Relaxed point defects in SrSmCuS3 (Pnma)

Each is one defect in a periodic cell, named by the atoms that it adds and removes. Nearby atoms may have rearranged, and its site needn't be the most stable one. Unless it was free, the lattice is the bulk crystal's, which may come from another functional.

One interstitial H atom (Cu12HS36Sm12Sr12, charge +1), loosely relaxed in r2SCAN:
73
Lattice="10.4902 0 0 0 11.9231 0 0 0 12.9844" pbc="T T T"
Sr 2.258 4.977 0.014
Sr 2.257 8.935 0.015
S 6.326 4.972 1.349
S 6.325 8.939 1.349
S 6.326 0.994 1.37
S 9.957 4.983 1.547
S 9.957 8.926 1.549
S 9.972 0.992 1.572
S 2.732 2.99 2.257
S 2.736 6.955 2.263
S 2.731 10.922 2.259
Cu 8.065 0.993 2.899
Cu 8.059 4.966 2.89
Cu 8.058 8.944 2.89
Sm 5.474 3.011 3.058
Sm 5.43 6.955 3.057
Sm 5.473 10.9 3.057
Cu 3.108 0.994 3.254
Sm 0.147 3.05 3.361
Sm 0.145 10.859 3.364
Sm 0.193 6.954 3.457
Cu 2.814 4.971 3.61
Cu 2.814 8.939 3.611
S 8.002 2.977 4.248
S 7.989 6.955 4.23
S 8 10.933 4.248
S 4.666 0.993 4.914
S 4.725 4.974 4.931
S 4.725 8.937 4.931
S 1.071 4.948 5.135
S 1.07 8.96 5.135
S 1.077 0.995 5.211
H 0.077 1.023 6.142
Sr 7.402 0.992 6.483
Sr 7.502 4.975 6.468
Sr 2.981 6.955 6.539
Sr 7.502 8.933 6.469
Sr 3.052 3.021 6.563
Sr 3.048 10.891 6.564
S 9.406 2.955 7.832
S 9.414 6.955 7.84
S 9.405 10.955 7.833
S 5.755 2.982 8.057
S 5.761 6.954 8.054
S 5.755 10.927 8.057
S 2.48 0.993 8.742
S 2.497 4.972 8.76
S 2.496 8.937 8.76
Cu 7.672 2.975 9.377
Cu 7.674 6.955 9.377
Cu 7.671 10.935 9.377
Sm 10.297 4.966 9.539
Sm 10.297 8.945 9.539
Sm 10.286 0.993 9.58
Sm 5.031 0.993 9.938
Sm 5.05 4.973 9.933
Sm 5.05 8.935 9.933
Cu 2.421 2.978 10.092
Cu 2.428 6.955 10.098
Cu 2.421 10.932 10.093
S 7.723 0.994 10.719
S 7.743 4.962 10.708
S 7.742 8.948 10.708
S 0.511 2.989 11.427
S 0.512 6.956 11.417
S 0.511 10.922 11.428
S 4.159 2.981 11.633
S 4.168 6.954 11.639
S 4.159 10.928 11.634
Sr 8.211 2.977 12.921
Sr 8.215 6.954 12.913
Sr 8.211 10.93 12.921
Sr 2.234 0.995 12.982

One interstitial H atom (Cu12HS36Sm12Sr12, charge -1), loosely relaxed in r2SCAN:
73
Lattice="10.4902 0 0 0 11.9231 0 0 0 12.9844" pbc="T T T"
Sr 2.224 4.989 0.03
Sr 2.224 8.923 0.028
Sr 2.302 0.991 0.147
S 6.588 0.995 1.213
S 6.299 4.952 1.355
S 6.298 8.962 1.356
S 10.058 0.993 1.577
S 9.941 4.987 1.565
S 9.941 8.923 1.566
S 2.664 3.13 2.26
S 2.719 6.953 2.252
S 2.664 10.771 2.254
H 4.266 0.985 2.49
Cu 8.139 0.994 2.909
Cu 8.029 4.967 2.897
Cu 8.029 8.945 2.896
Sm 5.354 2.817 2.97
Sm 5.353 11.096 2.971
Sm 5.412 6.956 3.055
Sm 0.17 6.955 3.445
Sm 0.177 2.993 3.456
Sm 0.178 10.913 3.455
Cu 2.86 0.998 3.58
Cu 2.783 5.041 3.624
Cu 2.782 8.865 3.623
S 7.963 2.971 4.217
S 7.967 6.956 4.238
S 7.963 10.941 4.216
S 4.718 4.947 4.916
S 4.718 8.965 4.914
S 1.123 0.991 5.122
S 4.767 0.994 5.123
S 1.055 4.988 5.175
S 1.055 8.921 5.175
Sr 7.49 0.991 6.449
Sr 7.471 4.958 6.431
Sr 7.472 8.954 6.431
Sr 3.019 2.987 6.513
Sr 3.011 6.957 6.514
Sr 3.02 10.925 6.515
S 9.413 2.981 7.84
S 9.394 6.958 7.843
S 9.414 10.931 7.841
S 5.773 2.993 8.077
S 5.76 6.956 8.057
S 5.772 10.916 8.077
S 2.505 0.994 8.752
S 2.5 4.969 8.755
S 2.499 8.942 8.755
Cu 7.684 2.984 9.388
Cu 7.668 6.956 9.385
Cu 7.684 10.927 9.388
Sm 10.294 4.969 9.545
Sm 10.294 8.946 9.546
Sm 10.307 0.993 9.554
Sm 5.06 0.992 9.936
Sm 5.052 4.967 9.936
Sm 5.052 8.945 9.936
Cu 2.434 2.976 10.094
Cu 2.424 6.956 10.09
Cu 2.434 10.936 10.094
S 7.759 0.994 10.709
S 7.744 4.973 10.726
S 7.744 8.938 10.726
S 0.534 2.977 11.427
S 0.506 6.957 11.416
S 0.534 10.935 11.426
S 4.161 2.978 11.643
S 4.159 6.956 11.634
S 4.161 10.93 11.642
Sr 8.293 2.996 12.947
Sr 8.292 10.912 12.947
Sr 8.18 6.956 12.971

One interstitial H atom (Cu12HS36Sm12Sr12, atomic moments summing to 0.8 μB), loosely relaxed in r2SCAN:
73
Lattice="10.4902 0 0 0 11.9231 0 0 0 12.9844" pbc="T T T"
Sr 2.232 4.993 0.017
Sr 2.232 8.92 0.017
Sr 2.259 0.993 0.066
S 6.47 0.994 1.291
S 6.303 4.957 1.359
S 6.303 8.956 1.359
S 10.01 0.992 1.574
S 9.943 4.979 1.562
S 9.944 8.929 1.561
S 2.68 3.105 2.25
S 2.729 6.955 2.266
S 2.68 10.802 2.25
H 4.168 0.995 2.481
Cu 8.101 0.993 2.909
Cu 8.038 4.965 2.896
Cu 8.038 8.945 2.895
Sm 5.402 2.922 3.023
Sm 5.402 10.987 3.024
Sm 5.419 6.958 3.065
Sm 0.164 3.009 3.437
Sm 0.173 6.956 3.448
Sm 0.165 10.898 3.436
Cu 2.977 0.993 3.474
Cu 2.8 5.02 3.627
Cu 2.8 8.89 3.628
S 7.97 2.973 4.234
S 7.97 6.955 4.237
S 7.971 10.937 4.234
S 4.724 4.953 4.932
S 4.724 8.958 4.933
S 1.223 0.992 5.03
S 4.753 0.993 5.073
S 1.063 4.973 5.165
S 1.063 8.935 5.166
Sr 7.493 0.992 6.477
Sr 3.006 2.993 6.546
Sr 7.486 4.967 6.453
Sr 2.994 6.957 6.534
Sr 7.486 8.944 6.453
Sr 3.007 10.918 6.547
S 9.414 2.977 7.839
S 9.401 6.957 7.846
S 9.415 10.935 7.838
S 5.769 2.989 8.067
S 5.758 6.956 8.058
S 5.769 10.92 8.067
S 2.494 0.993 8.753
S 2.498 4.971 8.761
S 2.498 8.94 8.762
Cu 7.681 2.982 9.387
Cu 7.668 6.956 9.386
Cu 7.681 10.929 9.386
Sm 10.293 4.969 9.546
Sm 10.293 8.945 9.547
Sm 10.299 0.993 9.559
Sm 5.052 0.992 9.933
Sm 5.054 4.967 9.935
Sm 5.054 8.945 9.935
Cu 2.43 2.976 10.096
Cu 2.426 6.955 10.096
Cu 2.43 10.934 10.097
S 7.746 0.994 10.72
S 7.742 4.97 10.726
S 7.742 8.941 10.726
S 0.525 2.981 11.43
S 0.507 6.957 11.42
S 0.525 10.931 11.431
S 4.159 2.979 11.643
S 4.165 6.956 11.637
S 4.159 10.93 11.644
Sr 8.267 2.99 12.937
Sr 8.266 10.919 12.937
Sr 8.201 6.956 12.953

One interstitial H atom (Cu12HS36Sm12Sr12, charge +1), relaxed in HSE06:
73
Lattice="10.4902 0 0 0 11.9231 0 0 0 12.9844" pbc="T T T"
S 6.353 0.995 1.407
S 6.358 4.972 1.384
S 6.358 8.94 1.383
S 10.01 8.926 1.549
S 10.029 0.993 1.582
S 10.011 4.982 1.551
S 2.775 2.991 2.235
S 2.795 6.955 2.237
S 2.777 10.92 2.236
Cu 8.131 0.994 2.927
Cu 8.125 4.968 2.92
Cu 8.124 8.942 2.92
Sm 5.527 3.015 3.079
Sm 5.484 6.956 3.074
Sm 5.528 10.897 3.078
Cu 3.174 0.994 3.229
Sm 0.191 3.059 3.344
Sm 0.191 10.849 3.344
Sm 0.248 6.954 3.434
Cu 2.884 4.971 3.579
Cu 2.885 8.939 3.579
S 8.052 2.977 4.273
S 8.045 6.955 4.253
S 8.053 10.933 4.272
S 4.713 0.994 4.913
S 4.783 4.975 4.927
S 4.782 8.936 4.927
S 1.102 4.95 5.099
S 1.102 8.957 5.099
S 1.068 0.992 5.205
H 0.079 0.997 6.127
Sr 7.392 0.992 6.507
Sr 3.056 3.024 6.546
Sr 7.496 4.978 6.483
Sr 2.992 6.955 6.52
Sr 7.496 8.932 6.483
Sr 3.056 10.888 6.545
S 9.377 2.96 7.865
S 9.384 6.957 7.873
S 9.377 10.953 7.866
S 5.703 2.982 8.06
S 5.707 6.956 8.056
S 5.702 10.927 8.06
S 2.431 0.993 8.715
S 2.445 4.972 8.732
S 2.445 8.939 8.731
Cu 7.607 2.978 9.409
Cu 7.607 6.956 9.407
Cu 7.606 10.933 9.409
Sm 10.235 0.994 9.591
Sm 10.248 4.968 9.558
Sm 10.248 8.944 9.557
Sm 4.981 0.993 9.921
Sm 5.001 4.973 9.913
Sm 5.001 8.937 9.913
Cu 2.356 2.979 10.062
Cu 2.362 6.955 10.066
Cu 2.355 10.932 10.062
S 7.675 0.994 10.748
S 7.691 4.964 10.736
S 7.691 8.947 10.736
S 0.457 2.987 11.424
S 0.458 6.957 11.413
S 0.457 10.925 11.424
S 4.128 2.982 11.601
S 4.141 6.955 11.601
S 4.128 10.927 11.601
Sr 8.218 2.978 12.938
Sr 8.224 6.954 12.931
Sr 8.217 10.932 12.938
Sr 2.223 0.994 12.965
Sr 2.25 4.981 12.98
Sr 2.25 8.932 12.982

One interstitial H atom (Cu12HS36Sm12Sr12, atomic moments summing to 0.8 μB), loosely relaxed in HSE06:
73
Lattice="10.4902 0 0 0 11.9231 0 0 0 12.9844" pbc="T T T"
Sr 2.242 0.993 0.028
Sr 2.23 4.991 0
Sr 2.23 8.923 0.001
S 6.486 0.993 1.333
S 6.332 4.951 1.402
S 6.331 8.964 1.402
S 10.06 0.991 1.584
S 10.006 4.979 1.568
S 10.006 8.931 1.568
S 2.726 3.071 2.226
S 2.776 6.956 2.239
S 2.727 10.838 2.225
H 4.239 0.989 2.529
Cu 8.16 0.993 2.94
Cu 8.109 4.965 2.926
Cu 8.109 8.946 2.925
Sm 5.449 2.916 3.036
Sm 5.449 10.995 3.038
Sm 5.472 6.956 3.075
Sm 0.208 3.007 3.421
Sm 0.226 6.955 3.434
Sm 0.208 10.902 3.421
Cu 2.997 0.993 3.494
Cu 2.862 4.994 3.586
Cu 2.862 8.917 3.587
S 8.015 2.972 4.263
S 8.025 6.956 4.262
S 8.015 10.937 4.263
S 4.777 4.946 4.913
S 4.779 8.967 4.912
S 1.228 0.992 5.017
S 4.792 0.992 5.073
S 1.087 4.97 5.123
S 1.087 8.939 5.124
Sr 7.494 0.992 6.499
Sr 3.011 2.997 6.53
Sr 7.478 4.969 6.47
Sr 3.007 6.957 6.504
Sr 7.479 8.942 6.47
Sr 3.012 10.913 6.53
S 9.388 2.98 7.872
S 9.377 6.958 7.877
S 9.389 10.931 7.871
S 5.716 2.986 8.07
S 5.707 6.957 8.061
S 5.716 10.922 8.07
S 2.448 0.992 8.726
S 2.449 4.973 8.733
S 2.449 8.938 8.732
Cu 7.617 2.983 9.415
Cu 7.607 6.956 9.412
Cu 7.617 10.927 9.413
Sm 10.25 0.994 9.566
Sm 10.247 4.971 9.557
Sm 10.247 8.941 9.557
Sm 5.007 0.993 9.918
Sm 5.006 4.968 9.917
Sm 5.006 8.942 9.918
Cu 2.364 2.979 10.062
Cu 2.359 6.956 10.066
Cu 2.364 10.93 10.064
S 7.7 0.993 10.74
S 7.699 4.971 10.751
S 7.699 8.941 10.752
S 0.469 2.984 11.42
S 0.45 6.958 11.416
S 0.468 10.927 11.421
S 4.131 2.979 11.603
S 4.137 6.957 11.599
S 4.132 10.929 11.603
Sr 8.271 2.984 12.961
Sr 8.207 6.956 12.978
Sr 8.27 10.923 12.96

One interstitial H atom (Cu12HS36Sm12Sr12, charge -1), relaxed in HSE06:
73
Lattice="10.4902 0 0 0 11.9231 0 0 0 12.9844" pbc="T T T"
Sr 2.22 4.987 0.014
Sr 8.184 6.954 0.012
Sr 2.219 8.924 0.013
Sr 2.29 0.995 0.103
S 6.582 0.994 1.261
S 6.324 4.944 1.389
S 6.324 8.969 1.39
S 10.099 0.992 1.59
S 10 4.984 1.569
S 9.999 8.926 1.569
S 2.704 3.105 2.217
S 2.767 6.955 2.236
S 2.706 10.804 2.215
H 4.373 0.987 2.526
Cu 8.178 0.993 2.937
Cu 8.094 4.963 2.922
Cu 8.094 8.948 2.922
Sm 5.389 2.824 2.99
Sm 5.389 11.089 2.992
Sm 5.464 6.956 3.065
Sm 0.22 2.992 3.441
Sm 0.222 6.954 3.434
Sm 0.22 10.915 3.441
Cu 2.899 0.995 3.57
Cu 2.849 5.003 3.585
Cu 2.849 8.908 3.585
S 8.007 2.97 4.246
S 8.007 10.94 4.247
S 8.019 6.956 4.261
S 4.769 4.94 4.909
S 4.77 8.972 4.908
S 1.135 0.992 5.097
S 4.82 0.993 5.12
S 1.082 4.98 5.139
S 1.083 8.929 5.139
Sr 7.465 4.958 6.447
Sr 7.466 8.951 6.447
Sr 7.498 0.993 6.471
Sr 3.028 2.982 6.498
Sr 3.023 6.956 6.484
Sr 3.028 10.929 6.498
S 9.39 2.986 7.877
S 9.373 6.957 7.877
S 9.39 10.927 7.877
S 5.719 2.994 8.085
S 5.707 6.955 8.066
S 5.719 10.916 8.085
S 2.458 0.993 8.73
S 2.452 4.972 8.728
S 2.452 8.939 8.728
Cu 7.621 2.984 9.416
Cu 7.609 6.956 9.413
Cu 7.621 10.926 9.416
Sm 10.258 0.995 9.564
Sm 10.247 4.97 9.555
Sm 10.247 8.942 9.555
Sm 5.015 0.994 9.92
Sm 5.006 4.968 9.92
Sm 5.006 8.942 9.921
Cu 2.371 2.979 10.064
Cu 2.358 6.955 10.062
Cu 2.371 10.932 10.064
S 7.71 0.994 10.73
S 7.7 4.974 10.752
S 7.699 8.937 10.752
S 0.476 2.983 11.413
S 0.448 6.956 11.41
S 0.475 10.929 11.413
S 4.14 2.981 11.602
S 4.131 6.955 11.599
S 4.139 10.929 11.601
Sr 8.293 2.989 12.972
Sr 8.291 10.919 12.971

One S vacancy (Cu12S35Sm12Sr12, charge +2), loosely relaxed in r2SCAN:
71
Lattice="10.4902 0 0 0 11.9231 0 0 0 12.9844" pbc="T T T"
Sr 2.279 4.979 0.011
Sr 2.277 8.934 0.012
S 6.322 0.99 1.396
S 6.305 4.957 1.359
S 6.299 8.958 1.36
S 9.929 5.011 1.55
S 9.971 0.99 1.601
S 9.928 8.899 1.552
S 2.707 2.982 2.275
S 2.71 6.956 2.29
S 2.707 10.928 2.275
Cu 8.063 0.991 2.931
Cu 8.028 4.962 2.9
Cu 8.024 8.949 2.899
Sm 5.455 3.007 3.081
Sm 5.41 6.959 3.057
Sm 5.452 10.9 3.081
Sm 0.101 10.774 3.25
Cu 3.049 0.993 3.252
Sm 0.106 3.12 3.257
Sm 0.194 6.962 3.528
Cu 2.809 4.972 3.619
Cu 2.81 8.938 3.621
S 7.974 6.956 4.223
S 8.001 2.974 4.262
S 8 10.937 4.262
S 4.534 0.991 4.945
S 4.723 4.985 4.941
S 4.723 8.927 4.942
S 1.072 4.868 5.147
S 1.073 9.044 5.15
Sr 7.454 0.993 6.515
Sr 7.525 4.983 6.484
Sr 7.524 8.926 6.483
Sr 3.15 3.068 6.633
Sr 2.988 6.958 6.562
Sr 3.152 10.839 6.637
S 9.433 2.96 7.822
S 9.432 6.958 7.843
S 9.434 10.949 7.818
S 5.784 2.984 8.06
S 5.77 6.953 8.059
S 5.785 10.925 8.057
S 2.488 0.993 8.698
S 2.516 4.984 8.782
S 2.514 8.924 8.784
Cu 7.7 2.978 9.376
Cu 7.686 6.955 9.375
Cu 7.7 10.932 9.373
Sm 10.303 0.991 9.568
Sm 10.312 4.965 9.552
Sm 10.311 8.947 9.556
Sm 5.047 0.99 9.936
Sm 5.072 4.976 9.947
Sm 5.072 8.934 9.945
Cu 2.431 2.972 10.092
Cu 2.442 6.954 10.128
Cu 2.432 10.938 10.092
S 7.734 0.992 10.707
S 7.756 4.959 10.707
S 7.756 8.951 10.702
S 0.527 2.983 11.438
S 0.524 6.953 11.443
S 0.528 10.929 11.438
S 4.168 2.971 11.637
S 4.168 10.935 11.638
S 4.19 6.955 11.66
Sr 8.172 2.97 12.893
Sr 8.158 6.962 12.891
Sr 8.173 10.929 12.892
Sr 2.241 0.992 12.974

One S vacancy (Cu12S35Sm12Sr12), loosely relaxed in r2SCAN:
71
Lattice="10.4902 0 0 0 11.9231 0 0 0 12.9844" pbc="T T T"
Sr 2.267 4.963 0.047
Sr 2.268 8.948 0.049
Sr 2.269 0.994 0.072
S 6.325 0.993 1.358
S 6.343 4.965 1.359
S 6.345 8.946 1.356
S 9.948 0.99 1.518
S 9.991 4.951 1.569
S 9.991 8.957 1.566
S 2.767 2.997 2.262
S 2.758 6.956 2.264
S 2.765 10.919 2.267
Cu 8.076 0.993 2.898
Cu 8.076 4.958 2.898
Cu 8.078 8.95 2.896
Sm 5.426 2.974 3.06
Sm 5.45 6.958 3.057
Sm 5.423 10.933 3.061
Sm 0.224 2.951 3.405
Sm 0.211 6.955 3.442
Sm 0.22 10.955 3.409
Cu 2.825 4.964 3.598
Cu 2.822 8.945 3.598
Cu 2.43 0.992 3.895
S 8.015 2.967 4.239
S 8.009 6.955 4.23
S 8.017 10.942 4.24
S 4.645 0.994 4.901
S 4.738 4.976 4.932
S 4.736 8.934 4.934
S 1.08 4.942 5.136
S 1.079 8.964 5.139
Sr 7.518 4.966 6.448
Sr 7.517 8.943 6.448
Sr 7.433 0.991 6.452
Sr 3.029 2.989 6.5
Sr 2.99 6.955 6.52
Sr 3.021 10.921 6.502
S 9.415 2.966 7.83
S 9.418 6.957 7.843
S 9.422 10.944 7.828
S 5.766 2.987 8.045
S 5.776 6.954 8.044
S 5.767 10.922 8.044
S 2.481 0.993 8.706
S 2.501 4.97 8.744
S 2.5 8.939 8.743
Cu 7.678 2.978 9.376
Cu 7.68 6.955 9.381
Cu 7.682 10.933 9.373
Sm 10.308 4.964 9.548
Sm 10.296 0.993 9.562
Sm 10.305 8.947 9.551
Sm 5.041 0.99 9.91
Sm 5.054 4.972 9.921
Sm 5.054 8.938 9.92
Cu 2.429 2.975 10.075
Cu 2.433 6.955 10.092
Cu 2.428 10.934 10.075
S 7.73 0.993 10.715
S 7.747 4.965 10.716
S 7.748 8.946 10.716
S 0.531 2.978 11.424
S 0.527 6.956 11.426
S 0.532 10.932 11.426
S 4.166 2.973 11.615
S 4.171 6.955 11.632
S 4.163 10.934 11.617
Sr 8.231 2.979 12.939
Sr 8.249 6.953 12.942
Sr 8.231 10.928 12.939

One S vacancy (Cu12S35Sm12Sr12, charge +1, atomic moments summing to 0.3 μB), loosely relaxed in r2SCAN:
71
Lattice="10.4902 0 0 0 11.9231 0 0 0 12.9844" pbc="T T T"
Sr 2.257 0.993 0.027
Sr 2.272 4.97 0.033
Sr 2.273 8.942 0.034
S 6.315 0.993 1.375
S 6.32 4.958 1.362
S 6.322 8.954 1.361
S 9.947 0.991 1.54
S 9.967 4.966 1.572
S 9.968 8.942 1.568
S 2.742 2.967 2.273
S 2.731 6.954 2.275
S 2.741 10.943 2.274
Cu 8.066 0.992 2.908
Cu 8.054 4.957 2.897
Cu 8.055 8.953 2.896
Sm 5.434 2.98 3.07
Sm 5.429 6.957 3.058
Sm 5.432 10.927 3.071
Sm 0.165 3.012 3.342
Sm 0.162 10.892 3.345
Cu 2.782 0.993 3.531
Sm 0.2 6.956 3.482
Cu 2.812 4.965 3.605
Cu 2.812 8.943 3.605
S 8.002 2.968 4.249
S 7.992 6.955 4.226
S 8.002 10.941 4.25
S 4.601 0.993 4.938
S 4.726 4.977 4.933
S 4.726 8.934 4.934
S 1.074 4.904 5.14
S 1.073 9.003 5.14
Sr 7.451 0.991 6.485
Sr 7.52 4.979 6.467
Sr 2.984 6.958 6.539
Sr 7.52 8.931 6.467
Sr 3.088 3.03 6.565
Sr 3.084 10.878 6.567
S 9.423 2.965 7.826
S 9.427 6.956 7.849
S 9.426 10.946 7.825
S 5.774 2.988 8.051
S 5.772 6.954 8.054
S 5.775 10.921 8.051
S 2.483 0.994 8.698
S 2.509 4.975 8.759
S 2.507 8.935 8.76
Cu 7.688 2.98 9.377
Cu 7.683 6.955 9.381
Cu 7.689 10.931 9.375
Sm 10.309 4.965 9.55
Sm 10.298 0.992 9.568
Sm 10.307 8.947 9.552
Sm 5.044 0.991 9.924
Sm 5.064 4.975 9.936
Sm 5.063 8.935 9.934
Cu 2.43 2.974 10.083
Cu 2.436 6.955 10.103
Cu 2.43 10.936 10.084
S 7.731 0.994 10.711
S 7.754 4.963 10.715
S 7.754 8.947 10.715
S 0.531 2.984 11.431
S 0.528 6.956 11.435
S 0.531 10.926 11.432
S 4.165 2.975 11.627
S 4.175 6.955 11.643
S 4.165 10.932 11.628
Sr 8.201 2.972 12.919
Sr 8.211 6.955 12.925
Sr 8.201 10.935 12.918

One S vacancy (Cu12S35Sm12Sr12, charge +2), relaxed in HSE06:
71
Lattice="10.4902 0 0 0 11.9231 0 0 0 12.9844" pbc="T T T"
S 6.338 0.993 1.432
S 6.328 4.958 1.392
S 6.325 8.954 1.392
S 9.983 5.033 1.543
S 9.982 8.873 1.544
S 10.048 0.992 1.629
S 2.743 2.99 2.255
S 2.766 6.955 2.266
S 2.744 10.92 2.256
Cu 8.131 0.992 2.947
Cu 8.092 4.977 2.919
Cu 8.09 8.932 2.919
Sm 5.512 3.01 3.101
Sm 5.464 6.956 3.08
Sm 5.511 10.9 3.1
Cu 3.092 0.994 3.236
Sm 0.141 3.156 3.236
Sm 0.137 10.744 3.232
Sm 0.246 6.958 3.513
Cu 2.874 4.975 3.598
Cu 2.874 8.935 3.598
S 8.064 2.982 4.271
S 8.036 6.955 4.26
S 8.063 10.927 4.272
S 4.585 0.993 4.943
S 4.781 4.982 4.939
S 4.781 8.929 4.939
S 1.089 4.882 5.118
S 1.089 9.028 5.119
Sr 7.453 0.994 6.538
Sr 7.522 4.982 6.507
Sr 7.522 8.925 6.507
Sr 3.161 3.085 6.626
Sr 3.002 6.957 6.555
Sr 3.16 10.823 6.629
S 9.406 2.967 7.864
S 9.41 6.955 7.881
S 9.407 10.944 7.863
S 5.739 2.987 8.071
S 5.715 6.953 8.067
S 5.74 10.922 8.07
S 2.437 0.993 8.661
S 2.465 4.983 8.758
S 2.464 8.925 8.759
Cu 7.637 2.981 9.411
Cu 7.622 6.954 9.403
Cu 7.638 10.929 9.411
Sm 10.253 0.993 9.574
Sm 10.264 4.967 9.567
Sm 10.263 8.944 9.569
Sm 4.998 0.992 9.919
Sm 5.023 4.976 9.932
Sm 5.022 8.933 9.931
Cu 2.363 2.971 10.059
Cu 2.378 6.954 10.092
Cu 2.363 10.938 10.059
S 7.685 0.993 10.734
S 7.705 4.963 10.734
S 7.704 8.946 10.732
S 0.468 2.982 11.428
S 0.469 6.954 11.435
S 0.469 10.93 11.429
S 4.138 2.973 11.597
S 4.167 6.954 11.623
S 4.138 10.935 11.597
Sr 2.235 0.994 12.949
Sr 8.173 2.968 12.909
Sr 8.158 6.957 12.899
Sr 8.172 10.936 12.909
Sr 2.273 4.982 12.965
Sr 2.273 8.928 12.965

One S vacancy (Cu12S35Sm12Sr12, charge +1, atomic moments summing to 0.3 μB), relaxed in HSE06:
71
Lattice="10.4902 0 0 0 11.9231 0 0 0 12.9844" pbc="T T T"
Sr 2.251 0.994 0.008
Sr 2.265 4.969 0.008
Sr 2.265 8.941 0.009
S 6.344 0.993 1.409
S 6.35 4.957 1.396
S 6.351 8.954 1.396
S 10.012 0.992 1.561
S 10.021 4.978 1.566
S 10.022 8.929 1.567
S 2.78 2.966 2.26
S 2.787 6.955 2.25
S 2.78 10.943 2.26
Cu 8.133 0.993 2.935
Cu 8.121 4.963 2.923
Cu 8.122 8.947 2.923
Sm 5.487 2.982 3.085
Sm 5.484 6.956 3.075
Sm 5.485 10.927 3.085
Sm 0.202 3.044 3.318
Sm 0.199 10.862 3.319
Cu 2.843 0.993 3.538
Sm 0.251 6.954 3.465
Cu 2.879 4.968 3.581
Cu 2.878 8.942 3.581
S 8.059 2.971 4.271
S 8.048 6.955 4.254
S 8.06 10.939 4.271
S 4.671 0.993 4.945
S 4.782 4.974 4.93
S 4.782 8.936 4.93
S 1.099 4.911 5.109
S 1.097 8.997 5.109
Sr 7.452 0.993 6.507
Sr 7.514 4.975 6.485
Sr 2.996 6.956 6.524
Sr 7.514 8.933 6.485
Sr 3.096 3.036 6.552
Sr 3.092 10.873 6.554
S 9.393 2.97 7.866
S 9.398 6.955 7.879
S 9.398 10.941 7.865
S 5.723 2.988 8.058
S 5.716 6.954 8.058
S 5.723 10.922 8.057
S 2.433 0.993 8.666
S 2.458 4.977 8.734
S 2.457 8.932 8.734
Cu 7.621 2.981 9.41
Cu 7.617 6.955 9.407
Cu 7.622 10.929 9.408
Sm 10.248 0.993 9.574
Sm 10.259 4.966 9.564
Sm 10.257 8.945 9.566
Sm 4.994 0.992 9.904
Sm 5.012 4.974 9.918
Sm 5.012 8.935 9.916
Cu 2.363 2.974 10.05
Cu 2.37 6.955 10.075
Cu 2.362 10.935 10.051
S 7.681 0.993 10.736
S 7.7 4.965 10.741
S 7.7 8.944 10.74
S 0.475 2.982 11.421
S 0.47 6.955 11.429
S 0.475 10.929 11.422
S 4.135 2.974 11.588
S 4.15 6.954 11.608
S 4.135 10.934 11.588
Sr 8.209 2.971 12.935
Sr 8.212 6.954 12.936
Sr 8.209 10.936 12.936

One S vacancy (Cu12S35Sm12Sr12), relaxed in HSE06:
71
Lattice="10.4902 0 0 0 11.9231 0 0 0 12.9844" pbc="T T T"
Sr 2.263 4.962 0.029
Sr 2.264 8.948 0.029
Sr 2.266 0.994 0.051
S 6.355 0.993 1.389
S 6.37 4.962 1.392
S 6.372 8.949 1.392
S 10.008 0.992 1.536
S 10.044 4.961 1.566
S 10.045 8.947 1.565
S 2.808 2.983 2.25
S 2.809 6.955 2.24
S 2.806 10.926 2.25
Cu 8.139 0.994 2.928
Cu 8.142 4.961 2.922
Cu 8.143 8.949 2.922
Sm 5.47 2.969 3.072
Sm 5.502 6.956 3.07
Sm 5.468 10.94 3.072
Sm 0.259 2.979 3.377
Sm 0.26 6.954 3.424
Sm 0.255 10.928 3.38
Cu 2.888 4.963 3.569
Cu 2.887 8.945 3.57
Cu 2.504 0.99 3.9
S 8.066 2.969 4.263
S 8.062 6.955 4.253
S 8.067 10.941 4.264
S 4.713 0.994 4.906
S 4.792 4.974 4.925
S 4.791 8.936 4.926
S 1.107 4.943 5.102
S 1.105 8.964 5.103
Sr 7.437 0.993 6.474
Sr 3.042 2.993 6.49
Sr 7.512 4.966 6.466
Sr 2.998 6.955 6.504
Sr 7.512 8.942 6.467
Sr 3.034 10.917 6.494
S 9.386 2.972 7.869
S 9.392 6.955 7.876
S 9.392 10.939 7.867
S 5.715 2.986 8.05
S 5.721 6.954 8.05
S 5.715 10.924 8.049
S 2.432 0.993 8.678
S 2.452 4.969 8.719
S 2.452 8.94 8.719
Cu 7.612 2.979 9.408
Cu 7.615 6.954 9.408
Cu 7.615 10.931 9.406
Sm 10.245 0.993 9.57
Sm 10.258 4.965 9.562
Sm 10.255 8.945 9.563
Sm 4.993 0.992 9.895
Sm 5.005 4.971 9.904
Sm 5.004 8.938 9.903
Cu 2.363 2.975 10.048
Cu 2.363 10.934 10.048
Cu 2.367 6.955 10.061
S 7.682 0.993 10.74
S 7.696 4.966 10.742
S 7.696 8.943 10.741
S 0.477 2.979 11.416
S 0.472 6.955 11.417
S 0.477 10.932 11.417
S 4.137 2.974 11.581
S 4.143 6.954 11.592
S 4.137 10.934 11.581
Sr 8.241 2.977 12.956
Sr 8.25 6.953 12.956
Sr 8.241 10.931 12.957
